Relaxed point defects in Zn5Ga4In4S17 (I-4)

Each is one defect in a periodic cell, named by the atoms that it adds and removes. Nearby atoms may have rearranged, and its site needn't be the most stable one. Unless it was free, the lattice is the bulk crystal's, which may come from another functional.

Sb in place of one S atom (Ga8In8S33SbZn10, charge -1), relaxed in r2SCAN+rVV10:
60
Lattice="0 0 10.8445 7.7874 -7.7874 2.7111 7.7874 7.7874 2.7111" pbc="T T T"
In 2.231 -0.422 1.527
S 5.208 -3.279 2.7
S 5.899 0.322 2.719
S 6.829 3.791 2.786
S 2.595 1.576 2.908
Zn 10.644 -4.413 4.077
Zn 3.419 -2.888 4.122
Zn 7.792 0.002 4.075
Zn 4.946 4.433 4.055
S 3.924 -0.916 5.3
S 11.602 0.933 5.324
S 6.227 -5.285 5.417
S 11.022 -2.578 5.438
S 7.4 -1.893 5.412
S 8.156 1.911 5.412
S 4.592 2.617 5.433
S 9.379 5.299 5.429
In 8.254 -5.686 6.682
In 7.338 5.693 6.68
Ga 9.239 -2.154 6.763
Ga 5.614 -1.427 6.777
Ga 9.927 1.459 6.785
Ga 6.34 2.181 6.783
In 2.105 -0.449 6.873
In 13.387 0.439 6.932
S 7.782 -7.783 8.145
S 5.196 -3.18 8.131
S 9.672 -0.378 8.149
S 5.894 0.394 8.15
S 2.488 1.591 8.126
S 10.402 3.198 8.145
S 8.696 -3.845 8.231
S 6.897 3.866 8.249
S 13.006 -1.562 8.308
Zn 10.645 -4.372 9.417
Zn 4.931 4.362 9.431
Zn 3.365 -2.831 9.492
Zn 7.783 -0.001 9.496
Zn 12.202 2.869 9.556
S 6.205 -5.216 10.669
S 11.643 0.929 10.743
S 9.36 5.224 10.67
S 11.022 -2.596 10.843
S 7.461 -1.914 10.839
S 3.999 -0.956 10.759
Sb 0.026 0.007 10.847
S 8.156 1.891 10.84
S 4.533 2.574 10.845
In 8.215 -5.568 12.041
In 7.361 5.586 12.051
Ga 9.289 -2.134 12.21
Ga 5.669 -1.518 12.207
Ga 9.944 1.472 12.211
Ga 6.296 2.107 12.182
In 13.459 0.444 12.31
S 10.355 3.256 13.534
S 13.076 -1.595 13.568
S 9.702 -0.347 13.584
S 8.743 -3.802 13.669
Zn 12.176 2.832 14.9

Sb in place of one S atom (Ga8In8S33SbZn10, charge +1), loosely relaxed in r2SCAN+rVV10:
60
Lattice="0 0 10.8445 7.7874 -7.7874 2.7111 7.7874 7.7874 2.7111" pbc="T T T"
In 2.075 -0.416 1.37
S 5.224 -3.209 2.698
S 6.05 0.371 2.664
S 2.397 1.574 2.717
S 6.909 3.821 2.85
Zn 3.211 -3.137 3.668
Zn 10.622 -4.361 4.016
Zn 4.961 4.274 4.007
Zn 7.913 -0.059 4.09
Sb 4.044 -0.253 4.992
S 9.157 5.315 5.209
S 6.208 -5.366 5.316
S 11.645 0.926 5.311
S 8.177 1.877 5.434
S 11.06 -2.647 5.485
S 7.501 -1.91 5.473
S 15.495 0.003 5.45
S 4.53 2.287 5.52
In 8.162 -5.696 6.715
Ga 9.299 -2.201 6.838
Ga 5.715 -1.292 6.798
Ga 9.952 1.422 6.802
In 7.318 5.71 6.767
In 13.381 0.325 6.919
Ga 6.43 2.081 6.89
In 2.094 -0.378 6.981
S 5.15 -3.135 8.016
S 10.349 3.293 8.064
S 13.037 -1.701 8.238
S 9.768 -0.396 8.185
S 8.73 -3.92 8.287
S 5.986 0.402 8.317
S 6.846 3.86 8.263
S 2.43 1.552 8.437
Zn 3.38 -2.855 9.465
Zn 12.177 2.908 9.453
Zn 4.918 4.41 9.505
Zn 10.55 -4.515 9.626
Zn 7.905 -0.009 9.559
S 6.248 -5.257 10.727
S 3.923 -0.924 10.721
S 11.656 0.972 10.7
S 7.434 -1.925 10.825
S 8.24 1.937 10.814
S 9.28 5.319 10.793
S 11.024 -2.622 10.851
S 15.507 0.016 10.888
S 4.573 2.602 10.886
Ga 6.396 2.19 12.148
In 7.301 5.685 12.143
In 8.125 -5.624 12.216
Ga 9.255 -2.166 12.201
Ga 5.637 -1.447 12.156
Ga 9.979 1.467 12.206
In 13.418 0.453 12.296
S 10.404 3.244 13.542
S 9.769 -0.383 13.552
S 8.665 -3.79 13.727
S 13.045 -1.528 13.658
Zn 12.224 2.836 14.889

Sb in place of one S atom (Ga8In8S33SbZn10, charge +3), relaxed in r2SCAN+rVV10:
60
Lattice="0 0 10.8445 7.7874 -7.7874 2.7111 7.7874 7.7874 2.7111" pbc="T T T"
In 2.104 -0.543 1.375
S 6.034 0.381 2.592
S 5.204 -3.211 2.716
S 7.786 -7.786 2.762
S 6.927 3.837 2.816
S 2.554 1.307 3.027
Zn 10.737 -4.173 3.877
Zn 7.872 -0.011 4.032
Zn 5.024 4.407 3.972
Sb 3.96 0.26 4.853
S 6.315 -5.359 5.281
S 11.655 0.895 5.293
S 9.158 5.264 5.287
S 7.46 -1.946 5.381
S 8.183 1.86 5.411
S 11.056 -2.624 5.468
S 4.544 2.573 5.595
Zn 10.984 4.466 6.38
In 8.139 -5.777 6.814
Ga 9.292 -2.241 6.798
Ga 9.96 1.35 6.785
In 7.267 5.684 6.777
In 2.016 -0.265 6.861
In 13.425 0.35 6.879
Ga 6.486 2.106 6.879
Ga 6.061 -1.555 7.048
S 5.083 -3.237 8.024
S 10.354 3.178 8.092
S 13.015 -1.635 8.24
S 9.683 -0.451 8.161
S 5.852 0.347 8.193
S 8.696 -3.914 8.269
S 6.853 3.834 8.3
S 2.421 1.573 8.422
Zn 12.225 2.777 9.388
Zn 3.311 -2.824 9.476
Zn 4.908 4.409 9.505
Zn 7.853 -0.033 9.579
Zn 10.472 -4.422 9.698
S 6.231 -5.278 10.745
S 3.932 -0.912 10.689
S 11.619 0.927 10.692
S 9.336 5.387 10.684
S 7.412 -1.957 10.821
S 8.2 1.941 10.756
S 4.543 2.548 10.847
S 11.015 -2.561 10.883
S 15.399 -0.027 10.923
Ga 5.613 -1.479 12.141
Ga 6.385 2.221 12.117
In 7.38 5.686 12.096
In 8.123 -5.619 12.224
Ga 9.235 -2.143 12.22
Ga 9.941 1.49 12.171
In 13.311 0.437 12.361
S 9.74 -0.353 13.547
S 10.376 3.253 13.528
S 13.062 -1.565 13.705
S 8.675 -3.8 13.768
Zn 12.198 2.831 14.887

Sb in place of one S atom (Ga8In8S33SbZn10, atomic moments summing to 0.6 μB), loosely relaxed in r2SCAN+rVV10:
60
Lattice="0 0 10.8445 7.7874 -7.7874 2.7111 7.7874 7.7874 2.7111" pbc="T T T"
In 2.079 -0.466 1.411
S 5.218 -3.293 2.615
S 5.979 0.335 2.684
S 2.441 1.527 2.758
S 6.879 3.836 2.845
Zn 3.276 -2.975 3.794
Zn 10.63 -4.385 4.048
Zn 7.851 -0.048 4.098
Zn 4.963 4.355 4.091
Sb 3.953 -0.705 4.986
S 9.164 5.231 5.176
S 6.251 -5.288 5.334
S 11.655 0.896 5.299
S 15.529 0.023 5.44
S 8.172 1.875 5.428
S 11.071 -2.637 5.477
S 7.514 -1.927 5.457
S 4.574 2.553 5.515
In 8.204 -5.679 6.727
In 7.337 5.699 6.726
Ga 9.312 -2.187 6.821
Ga 5.714 -1.369 6.784
Ga 9.958 1.424 6.781
Ga 6.381 2.151 6.845
In 2.062 -0.373 6.939
In 13.433 0.43 6.898
S 10.374 3.26 8.05
S 5.176 -3.174 8.076
S 13.063 -1.561 8.241
S 9.748 -0.388 8.178
S 5.969 0.4 8.238
S 8.74 -3.885 8.287
S 6.885 3.883 8.281
S 2.457 1.566 8.366
Zn 3.37 -2.853 9.472
Zn 7.863 0 9.528
Zn 12.177 2.915 9.458
Zn 4.938 4.404 9.504
Zn 10.628 -4.455 9.57
S 6.257 -5.3 10.708
S 3.92 -0.926 10.724
S 11.64 0.968 10.688
S 7.442 -1.922 10.817
S 8.196 1.925 10.831
S 9.275 5.33 10.808
S 11.032 -2.598 10.879
S 15.496 0.018 10.859
S 4.561 2.596 10.885
In 8.166 -5.629 12.166
Ga 9.255 -2.165 12.208
Ga 5.637 -1.494 12.153
Ga 9.959 1.455 12.193
Ga 6.355 2.173 12.183
In 7.299 5.69 12.154
In 13.411 0.43 12.265
S 10.389 3.226 13.524
S 9.723 -0.375 13.564
S 8.684 -3.817 13.715
S 13.046 -1.528 13.658
Zn 12.202 2.789 14.856

Sb in place of one S atom (Ga8In8S33SbZn10, charge +2, atomic moments summing to 0.6 μB), loosely relaxed in r2SCAN+rVV10:
60
Lattice="0 0 10.8445 7.7874 -7.7874 2.7111 7.7874 7.7874 2.7111" pbc="T T T"
In 2.066 -0.424 1.356
S 5.204 -3.199 2.729
S 6.012 0.362 2.698
S 2.454 1.509 2.798
S 6.934 3.827 2.83
Zn 10.636 -4.397 4.04
Zn 5.001 4.342 3.97
Zn 7.922 -0.04 4.087
Sb 4.153 -0.018 5.048
S 9.163 5.327 5.239
S 6.245 -5.346 5.276
S 11.656 0.915 5.298
S 7.532 -1.935 5.419
S 15.512 -0.001 5.431
S 8.186 1.878 5.438
S 11.056 -2.655 5.466
S 4.571 2.427 5.577
Zn 10.962 4.518 6.359
In 8.164 -5.697 6.707
Ga 9.316 -2.213 6.834
Ga 5.852 -1.311 6.793
Ga 9.962 1.372 6.794
In 7.294 5.712 6.76
In 1.993 -0.345 6.886
In 13.405 0.339 6.9
Ga 6.486 2.125 6.929
S 5.098 -3.096 7.932
S 10.335 3.224 8.075
S 13.018 -1.678 8.23
S 9.742 -0.42 8.195
S 8.707 -3.913 8.276
S 5.977 0.398 8.292
S 6.872 3.891 8.307
S 2.434 1.536 8.386
Zn 3.365 -2.817 9.444
Zn 12.207 2.873 9.406
Zn 4.91 4.418 9.519
Zn 10.513 -4.465 9.649
Zn 7.896 -0.019 9.59
S 6.245 -5.246 10.726
S 3.925 -0.909 10.714
S 11.646 0.982 10.697
S 9.3 5.329 10.724
S 7.418 -1.934 10.85
S 8.207 1.934 10.837
S 11.016 -2.598 10.872
S 15.454 0.028 10.868
S 4.554 2.585 10.875
In 7.327 5.682 12.1
In 8.138 -5.63 12.195
Ga 9.247 -2.171 12.228
Ga 5.61 -1.463 12.162
Ga 9.974 1.484 12.207
Ga 6.358 2.201 12.157
In 13.377 0.462 12.321
S 10.416 3.274 13.523
S 9.761 -0.37 13.555
S 8.68 -3.826 13.742
S 13.039 -1.529 13.676
Zn 12.226 2.839 14.89
